Relaxed structures from a DFT study of RuO4 adsorbed on bare rutile SnO2(110)

They can include metastable forms and reference structures, such as a clean host or a free molecule. Learned potentials proposed many of the starting structures, and made any amorphous part.

A slab (O100RuSn48), relaxed in r2SCAN+rVV10 with the first 72 atoms held:
149
Lattice="11.7086 0 0 4.0184 10.9974 0 0 0 30" pbc="T T F"
O 7.163 0.916 5
O 9.784 2.749 5
O 12.405 4.582 5
O 3.318 6.415 5
O 5.939 8.248 5
O 8.56 10.081 5
Sn 5.852 0 6.164
Sn 8.473 1.833 6.164
Sn 11.095 3.666 6.164
Sn 13.716 5.498 6.164
Sn 4.628 7.331 6.164
Sn 7.25 9.164 6.164
O 9.682 0.104 6.285
O 4.644 1.728 6.286
O 12.303 1.937 6.285
O 7.265 3.561 6.286
O 3.216 3.77 6.285
O 9.886 5.394 6.286
O 5.837 5.603 6.285
O 12.507 7.226 6.286
O 8.458 7.436 6.285
O 3.42 9.059 6.286
O 11.079 9.269 6.285
O 6.041 10.892 6.286
Sn 11.706 0 6.57
Sn 2.619 1.833 6.57
Sn 5.24 3.666 6.57
Sn 7.861 5.498 6.57
Sn 10.482 7.331 6.57
Sn 13.104 9.164 6.57
O 7.163 0.916 7.616
O 9.784 2.749 7.616
O 12.405 4.582 7.616
O 3.318 6.415 7.616
O 5.939 8.248 7.616
O 8.56 10.08 7.616
O 11.706 0 8.556
O 2.619 1.833 8.556
O 5.24 3.666 8.556
O 7.861 5.499 8.556
O 10.482 7.332 8.556
O 13.103 9.165 8.556
Sn 7.163 0.916 9.634
Sn 9.784 2.749 9.634
Sn 12.405 4.582 9.634
Sn 3.317 6.415 9.634
Sn 5.939 8.248 9.634
Sn 8.56 10.081 9.634
O 9.226 0.756 9.745
O 5.099 1.077 9.744
O 11.848 2.589 9.745
O 7.72 2.91 9.744
O 2.76 4.421 9.745
O 10.341 4.743 9.744
O 5.381 6.254 9.745
O 12.962 6.576 9.744
O 8.002 8.087 9.745
O 3.875 8.409 9.744
O 10.623 9.92 9.745
O 6.496 10.242 9.744
Sn 1.308 0.916 9.898
Sn 3.929 2.749 9.898
Sn 6.551 4.582 9.898
Sn 9.172 6.415 9.898
Sn 11.793 8.248 9.898
Sn 14.414 10.081 9.898
O 11.706 0 11.166
O 2.619 1.833 11.166
O 5.24 3.666 11.166
O 7.861 5.498 11.166
O 10.482 7.331 11.166
O 13.104 9.164 11.166
O 7.156 0.921 11.715
O 9.788 2.771 11.72
O 12.397 4.594 11.734
O 3.295 6.419 11.72
O 5.936 8.256 11.715
O 8.556 10.087 11.719
Sn 5.849 0.005 12.986
Sn 8.474 1.837 12.971
Sn 11.101 3.677 13.021
Sn 13.702 5.496 13.021
Sn 4.624 7.333 12.971
Sn 7.245 9.17 12.986
O 9.641 0.164 13.114
O 4.681 1.675 13.149
O 12.264 1.995 13.136
O 3.174 3.826 13.136
O 5.795 5.662 13.114
O 8.415 7.498 13.129
O 11.036 9.33 13.128
O 6.077 10.839 13.149
Sn 11.702 0.008 13.249
O 7.3 3.507 13.15
Sn 5.234 3.672 13.249
O 9.92 5.349 13.171
Sn 7.852 5.503 13.239
O 12.537 7.18 13.171
Sn 10.475 7.342 13.245
O 3.459 9.008 13.15
Sn 13.102 9.174 13.239
Sn 2.615 1.839 13.253
O 7.169 0.904 14.327
O 9.781 2.717 14.314
O 3.348 6.407 14.314
O 5.948 8.238 14.327
O 8.564 10.075 14.33
O 12.412 4.572 14.382
O 11.69 0.024 15.268
O 2.616 1.837 15.272
O 5.223 3.69 15.268
O 7.804 5.542 15.253
O 10.433 7.403 15.274
O 13.082 9.233 15.253
Sn 7.159 0.909 16.311
Sn 9.777 2.739 16.292
Sn 3.33 6.417 16.292
Sn 5.947 8.249 16.311
Sn 8.547 10.1 16.311
Sn 12.376 4.624 16.425
O 10.312 4.688 16.432
O 13.024 6.584 16.432
O 9.175 0.809 16.63
O 5.137 1.031 16.584
O 11.783 2.654 16.619
O 7.749 2.854 16.57
O 2.721 4.505 16.619
O 5.349 6.321 16.63
O 3.918 8.363 16.57
O 6.526 10.19 16.583
Sn 1.294 0.939 16.718
Sn 3.914 2.77 16.718
Sn 6.542 4.578 16.717
Sn 9.153 6.399 16.659
O 7.981 8.155 16.654
Sn 11.815 8.26 16.66
O 10.568 9.963 16.653
Sn 14.421 10.088 16.717
O 2.622 1.828 17.885
O 5.246 3.654 17.888
O 7.875 5.492 17.869
O 10.604 7.159 17.852
O 13.106 9.15 17.869
O 4.025 10.988 17.889
O 12.153 4.939 18.547
Ru 11.455 5.939 19.809
O 9.787 5.871 19.943
O 12.09 7.483 19.945
O 12.014 5.141 21.178

A slab (O100RuSn48), relaxed in r2SCAN+rVV10 with the first 72 atoms held:
149
Lattice="11.7086 0 0 4.0184 10.9974 0 0 0 30" pbc="T T F"
O 7.163 0.916 5
O 9.784 2.749 5
O 12.405 4.582 5
O 3.318 6.415 5
O 5.939 8.248 5
O 8.56 10.081 5
Sn 5.852 0 6.164
Sn 8.473 1.833 6.164
Sn 11.095 3.666 6.164
Sn 13.716 5.498 6.164
Sn 4.628 7.331 6.164
Sn 7.25 9.164 6.164
O 9.682 0.104 6.285
O 4.644 1.728 6.286
O 12.303 1.937 6.285
O 7.265 3.561 6.286
O 3.216 3.77 6.285
O 9.886 5.394 6.286
O 5.837 5.603 6.285
O 12.507 7.226 6.286
O 8.458 7.436 6.285
O 3.42 9.059 6.286
O 11.079 9.269 6.285
O 6.041 10.892 6.286
Sn 11.706 0 6.57
Sn 2.619 1.833 6.57
Sn 5.24 3.666 6.57
Sn 7.861 5.498 6.57
Sn 10.482 7.331 6.57
Sn 13.104 9.164 6.57
O 7.163 0.916 7.616
O 9.784 2.749 7.616
O 12.405 4.582 7.616
O 3.318 6.415 7.616
O 5.939 8.248 7.616
O 8.56 10.08 7.616
O 11.706 0 8.556
O 2.619 1.833 8.556
O 5.24 3.666 8.556
O 7.861 5.499 8.556
O 10.482 7.332 8.556
O 13.103 9.165 8.556
Sn 7.163 0.916 9.634
Sn 9.784 2.749 9.634
Sn 12.405 4.582 9.634
Sn 3.317 6.415 9.634
Sn 5.939 8.248 9.634
Sn 8.56 10.081 9.634
O 9.226 0.756 9.745
O 5.099 1.077 9.744
O 11.848 2.589 9.745
O 7.72 2.91 9.744
O 2.76 4.421 9.745
O 10.341 4.743 9.744
O 5.381 6.254 9.745
O 12.962 6.576 9.744
O 8.002 8.087 9.745
O 3.875 8.409 9.744
O 10.623 9.92 9.745
O 6.496 10.242 9.744
Sn 1.308 0.916 9.898
Sn 3.929 2.749 9.898
Sn 6.551 4.582 9.898
Sn 9.172 6.415 9.898
Sn 11.793 8.248 9.898
Sn 14.414 10.081 9.898
O 11.706 0 11.166
O 2.619 1.833 11.166
O 5.24 3.666 11.166
O 7.861 5.498 11.166
O 10.482 7.331 11.166
O 13.104 9.164 11.166
O 7.155 0.91 11.729
O 9.778 2.742 11.717
O 12.409 4.579 11.716
O 3.319 6.41 11.716
O 5.947 8.251 11.717
O 8.568 10.086 11.729
Sn 8.467 1.827 12.997
Sn 11.093 3.663 12.976
Sn 2.008 5.497 12.984
Sn 4.631 7.332 12.976
Sn 7.257 9.168 12.997
Sn 9.872 10.995 13.028
O 9.644 0.157 13.146
O 12.264 1.992 13.139
O 7.304 3.507 13.141
O 3.177 3.825 13.145
O 9.926 5.334 13.129
O 5.798 5.659 13.139
O 12.549 7.167 13.132
O 8.422 7.49 13.146
O 3.462 9.002 13.129
O 6.078 10.838 13.14
O 4.68 1.676 13.156
Sn 2.618 1.83 13.242
Sn 5.243 3.666 13.242
Sn 7.864 5.498 13.246
Sn 10.484 7.327 13.247
Sn 13.107 9.161 13.247
O 11.044 9.319 13.157
Sn 15.724 10.995 13.246
O 9.794 2.756 14.321
O 12.405 4.581 14.326
O 3.318 6.415 14.326
O 5.929 8.241 14.321
O 7.17 0.931 14.352
O 8.543 10.079 14.352
O 2.599 1.843 15.264
O 5.237 3.688 15.264
O 7.869 5.492 15.265
O 10.504 7.282 15.263
O 13.142 9.127 15.264
O 4.019 10.988 15.265
Sn 9.797 2.749 16.302
Sn 12.409 4.58 16.308
Sn 3.318 6.41 16.307
Sn 5.934 8.235 16.302
Sn 7.181 0.91 16.364
O 10.6 9.954 16.446
Sn 8.559 10.061 16.364
O 5.133 1.028 16.547
O 9.22 0.816 16.561
O 11.825 2.64 16.605
O 7.78 2.866 16.57
O 2.727 4.468 16.6
O 10.391 4.685 16.622
O 5.34 6.293 16.605
O 13.006 6.513 16.625
O 7.948 8.114 16.561
O 3.911 8.342 16.621
O 6.516 10.17 16.57
Sn 1.308 0.894 16.704
Sn 3.935 2.741 16.658
Sn 6.572 4.575 16.704
Sn 9.172 6.415 16.716
Sn 11.791 8.251 16.686
Sn 14.414 10.081 16.716
O 2.644 1.815 17.869
O 5.248 3.636 17.869
O 7.866 5.491 17.888
O 10.464 7.375 17.877
O 13.069 9.196 17.877
O 4.022 10.99 17.888
O 7.035 0.764 18.643
O 8.747 10.147 18.643
Ru 5.583 0.384 19.494
O 4.628 1.749 19.575
O 9.962 10.867 21.041

A slab (O100RuSn48), relaxed in r2SCAN+rVV10 with the first 72 atoms held:
149
Lattice="11.7086 0 0 4.0184 10.9974 0 0 0 30" pbc="T T F"
O 7.163 0.916 5
O 9.784 2.749 5
O 12.405 4.582 5
O 3.318 6.415 5
O 5.939 8.248 5
O 8.56 10.081 5
Sn 5.852 0 6.164
Sn 8.473 1.833 6.164
Sn 11.095 3.666 6.164
Sn 13.716 5.498 6.164
Sn 4.628 7.331 6.164
Sn 7.25 9.164 6.164
O 9.682 0.104 6.285
O 4.644 1.728 6.286
O 12.303 1.937 6.285
O 7.265 3.561 6.286
O 3.216 3.77 6.285
O 9.886 5.394 6.286
O 5.837 5.603 6.285
O 12.507 7.226 6.286
O 8.458 7.436 6.285
O 3.42 9.059 6.286
O 11.079 9.269 6.285
O 6.041 10.892 6.286
Sn 11.706 0 6.57
Sn 2.619 1.833 6.57
Sn 5.24 3.666 6.57
Sn 7.861 5.498 6.57
Sn 10.482 7.331 6.57
Sn 13.104 9.164 6.57
O 7.163 0.916 7.616
O 9.784 2.749 7.616
O 12.405 4.582 7.616
O 3.318 6.415 7.616
O 5.939 8.248 7.616
O 8.56 10.08 7.616
O 11.706 0 8.556
O 2.619 1.833 8.556
O 5.24 3.666 8.556
O 7.861 5.499 8.556
O 10.482 7.332 8.556
O 13.103 9.165 8.556
Sn 7.163 0.916 9.634
Sn 9.784 2.749 9.634
Sn 12.405 4.582 9.634
Sn 3.317 6.415 9.634
Sn 5.939 8.248 9.634
Sn 8.56 10.081 9.634
O 9.226 0.756 9.745
O 5.099 1.077 9.744
O 11.848 2.589 9.745
O 7.72 2.91 9.744
O 2.76 4.421 9.745
O 10.341 4.743 9.744
O 5.381 6.254 9.745
O 12.962 6.576 9.744
O 8.002 8.087 9.745
O 3.875 8.409 9.744
O 10.623 9.92 9.745
O 6.496 10.242 9.744
Sn 1.308 0.916 9.898
Sn 3.929 2.749 9.898
Sn 6.551 4.582 9.898
Sn 9.172 6.415 9.898
Sn 11.793 8.248 9.898
Sn 14.414 10.081 9.898
O 11.706 0 11.166
O 2.619 1.833 11.166
O 5.24 3.666 11.166
O 7.861 5.498 11.166
O 10.482 7.331 11.166
O 13.104 9.164 11.166
O 7.161 0.921 11.716
O 9.78 2.752 11.716
O 12.41 4.589 11.718
O 3.325 6.421 11.729
O 5.93 8.242 11.729
O 8.551 10.078 11.718
Sn 8.473 1.833 12.985
Sn 11.096 3.668 12.977
Sn 2.014 5.503 12.997
Sn 4.627 7.333 13.028
Sn 7.242 9.159 12.997
Sn 9.868 10.996 12.977
O 9.64 0.163 13.132
O 4.682 1.672 13.139
O 12.263 1.996 13.128
O 7.304 3.505 13.146
O 3.177 3.823 13.14
O 9.925 5.338 13.139
O 12.545 7.174 13.146
O 8.421 7.49 13.14
O 11.038 9.326 13.128
O 6.077 10.838 13.146
Sn 11.705 0.004 13.247
Sn 2.617 1.832 13.247
Sn 5.238 3.664 13.242
Sn 7.863 5.5 13.242
O 5.801 5.654 13.156
Sn 10.483 7.333 13.247
O 3.455 9.009 13.158
Sn 13.1 9.167 13.247
O 7.164 0.914 14.326
O 9.785 2.748 14.326
O 12.397 4.573 14.321
O 8.571 10.085 14.321
O 3.312 6.398 14.352
O 5.957 8.248 14.352
O 11.686 0.047 15.264
O 2.612 1.838 15.265
O 5.244 3.641 15.264
O 7.883 5.486 15.264
O 10.48 7.34 15.265
O 13.067 9.2 15.264
Sn 7.165 0.917 16.308
Sn 9.782 2.747 16.308
Sn 12.394 4.577 16.302
Sn 8.568 10.089 16.302
Sn 3.302 6.417 16.364
Sn 5.942 8.263 16.364
O 3.901 8.371 16.445
O 5.35 6.299 16.546
O 9.186 0.814 16.626
O 5.143 1.034 16.604
O 11.8 2.642 16.622
O 7.755 2.859 16.599
O 2.703 4.461 16.571
O 10.366 4.687 16.604
O 12.972 6.511 16.56
O 7.984 8.155 16.571
O 10.59 9.983 16.622
O 6.553 10.211 16.56
Sn 1.311 0.913 16.716
Sn 3.911 2.752 16.704
Sn 6.548 4.586 16.659
Sn 9.175 6.433 16.704
Sn 11.796 8.244 16.716
Sn 14.419 10.074 16.686
O 2.618 1.834 17.888
O 5.235 3.691 17.869
O 7.839 5.512 17.869
O 10.481 7.333 17.888
O 13.142 9.127 17.877
O 4.038 10.948 17.877
O 3.445 6.566 18.643
O 5.753 8.18 18.643
Ru 4.898 6.946 19.494
O 5.853 5.581 19.576
O 4.537 7.462 21.04
